Relaxed structures: InAl4Sb5

In InAl4Sb5, a fraction x of the Al atoms was replaced by Ga. Every composition used one cell of 10 atoms with 4 of these sites, and the atoms and the lattice relaxed.

InAl4Sb5 (Imm2), relaxed in r2SCAN (VASP):
{"group": "Imm2", "cell": {"a": 4.424, "b": 22.114, "c": 6.251}, "sites": [["Al", "4d", 0, 0.2021, 0.0005], ["Al", "4d", 0, 0.3975, 0.9991], ["In", "2a", 0, 0, 0], ["Sb", "2b", 0, 0.5, 0.2249], ["Sb", "4d", 0, 0.1053, 0.2566], ["Sb", "4d", 0, 0.3, 0.255]]}

InAl4Sb5 (Imm2), relaxed in PBEsol (VASP):
{"group": "Imm2", "cell": {"a": 4.413, "b": 22.044, "c": 6.229}, "sites": [["Al", "4d", 0, 0.2022, 0.9997], ["Al", "4d", 0, 0.3976, 0.001], ["In", "2a", 0, 0, 0.9999], ["Sb", "2b", 0, 0.5, 0.774], ["Sb", "4d", 0, 0.1051, 0.7437], ["Sb", "4d", 0, 0.3, 0.745]]}

InAl4Sb5 (Imm2), relaxed in LDA (GPAW):
{"group": "Imm2", "cell": {"a": 4.361, "b": 21.778, "c": 6.153}, "sites": [["Al", "4d", 0, 0.202, 0.0001], ["Al", "4d", 0, 0.3977, 0.9991], ["In", "2a", 0, 0, 0.0003], ["Sb", "2b", 0, 0.5, 0.227], ["Sb", "4d", 0, 0.1049, 0.2561], ["Sb", "4d", 0, 0.3, 0.2547]]}

InAl3GaSb5 (Cm), relaxed in r2SCAN (VASP):
{"group": "Cm", "cell": {"a": 22.957, "b": 4.418, "c": 6.238, "beta": 105.75}, "sites": [["Al", "2a", 0.1028, 0.5, 0.6042], ["Al", "2a", 0.2026, 0, 0.202], ["Al", "2a", 0.3972, 0, 0.3977], ["Ga", "2a", 0.2977, 0.5, 0.7967], ["In", "2a", 0.4997, 0.5, 0.9997], ["Sb", "2a", 0.0001, 0.5, 0.276], ["Sb", "2a", 0.1053, 0, 0.8497], ["Sb", "2a", 0.2004, 0.5, 0.4458], ["Sb", "2a", 0.3001, 0, 0.0429], ["Sb", "2a", 0.3942, 0.5, 0.638]]}

InAl3GaSb5 (Cm), relaxed in PBEsol (VASP):
{"group": "Cm", "cell": {"a": 22.881, "b": 4.406, "c": 6.214, "beta": 105.74}, "sites": [["Al", "2a", 0.1028, 0.5, 0.6023], ["Al", "2a", 0.2974, 0.5, 0.7977], ["Al", "2a", 0.3972, 0, 0.3958], ["Ga", "2a", 0.2022, 0, 0.203], ["In", "2a", 0.0004, 0, 0.0006], ["Sb", "2a", 0.1058, 0, 0.3616], ["Sb", "2a", 0.1999, 0.5, 0.9579], ["Sb", "2a", 0.2994, 0, 0.5537], ["Sb", "2a", 0.3949, 0.5, 0.15], ["Sb", "2a", 0.4999, 0, 0.7249]]}

InAl2Ga2Sb5 (Imm2), relaxed in r2SCAN (VASP):
{"group": "Imm2", "cell": {"a": 4.41, "b": 22.035, "c": 6.242}, "sites": [["Al", "4d", 0, 0.2021, 0.0002], ["Ga", "4d", 0, 0.3978, 0.9992], ["In", "2a", 0, 0, 0.0001], ["Sb", "2b", 0, 0.5, 0.2247], ["Sb", "4d", 0, 0.1052, 0.2578], ["Sb", "4d", 0, 0.3005, 0.254]]}

InAl2Ga2Sb5 (Imm2), relaxed in PBEsol (VASP):
{"group": "Imm2", "cell": {"a": 4.398, "b": 21.952, "c": 6.218}, "sites": [["Al", "4d", 0, 0.2022, 0.0001], ["Ga", "4d", 0, 0.398, 0.9988], ["In", "2a", 0, 0, 0.0003], ["Sb", "2b", 0, 0.5, 0.2255], ["Sb", "4d", 0, 0.1051, 0.2581], ["Sb", "4d", 0, 0.3008, 0.2537]]}

InAl2Ga2Sb5 (Imm2), relaxed in LDA (GPAW):
{"group": "Imm2", "cell": {"a": 4.346, "b": 21.684, "c": 6.142}, "sites": [["Al", "4d", 0, 0.2021, 0.9998], ["Ga", "4d", 0, 0.3982, 0.9989], ["In", "2a", 0, 0, 0.0006], ["Sb", "2b", 0, 0.5, 0.2267], ["Sb", "4d", 0, 0.1049, 0.2579], ["Sb", "4d", 0, 0.3008, 0.2534]]}

InAlGa3Sb5 (Cm), relaxed in r2SCAN (VASP):
{"group": "Cm", "cell": {"a": 22.879, "b": 4.405, "c": 6.229, "beta": 105.78}, "sites": [["Al", "2a", 0.2975, 0.5, 0.7977], ["Ga", "2a", 0.1026, 0.5, 0.6021], ["Ga", "2a", 0.2022, 0, 0.2032], ["Ga", "2a", 0.3975, 0, 0.3962], ["In", "2a", 0.0003, 0, 0.0001], ["Sb", "2a", 0.1058, 0, 0.3632], ["Sb", "2a", 0.1994, 0.5, 0.9558], ["Sb", "2a", 0.3001, 0, 0.5536], ["Sb", "2a", 0.3947, 0.5, 0.1516], ["Sb", "2a", 0.4999, 0, 0.7236]]}

InAlGa3Sb5 (Cm), relaxed in PBEsol (VASP):
{"group": "Cm", "cell": {"a": 22.785, "b": 4.39, "c": 6.202, "beta": 105.78}, "sites": [["Al", "2a", 0.2974, 0.5, 0.7973], ["Ga", "2a", 0.1026, 0.5, 0.602], ["Ga", "2a", 0.2021, 0, 0.2028], ["Ga", "2a", 0.3976, 0, 0.3961], ["In", "2a", 0.0004, 0, 0.0005], ["Sb", "2a", 0.1057, 0, 0.3635], ["Sb", "2a", 0.1992, 0.5, 0.9561], ["Sb", "2a", 0.3001, 0, 0.5529], ["Sb", "2a", 0.3949, 0.5, 0.1519], ["Sb", "2a", 0.5, 0, 0.7242]]}

InGa4Sb5 (Imm2), relaxed in r2SCAN (VASP):
{"group": "Imm2", "cell": {"a": 4.397, "b": 21.991, "c": 6.215}, "sites": [["Ga", "4d", 0, 0.2027, 0.9991], ["Ga", "4d", 0, 0.3971, 0.001], ["In", "2a", 0, 0, 0.0001], ["Sb", "2b", 0, 0.5, 0.7772], ["Sb", "4d", 0, 0.1059, 0.7435], ["Sb", "4d", 0, 0.3001, 0.7441]]}

InGa4Sb5 (Imm2), relaxed in PBEsol (VASP):
{"group": "Imm2", "cell": {"a": 4.382, "b": 21.908, "c": 6.188}, "sites": [["Ga", "4d", 0, 0.2028, 0.9992], ["Ga", "4d", 0, 0.3971, 0.001], ["In", "2a", 0, 0, 0.9999], ["Sb", "2b", 0, 0.5, 0.7771], ["Sb", "4d", 0, 0.1058, 0.7436], ["Sb", "4d", 0, 0.3001, 0.744]]}

InGa4Sb5 (Imm2), relaxed in LDA (GPAW):
{"group": "Imm2", "cell": {"a": 4.331, "b": 21.648, "c": 6.114}, "sites": [["Ga", "4d", 0, 0.2026, 0.0006], ["Ga", "4d", 0, 0.3972, 0.999], ["In", "2a", 0, 0, 0.0002], ["Sb", "2b", 0, 0.5, 0.224], ["Sb", "4d", 0, 0.1056, 0.2562], ["Sb", "4d", 0, 0.3001, 0.2558]]}
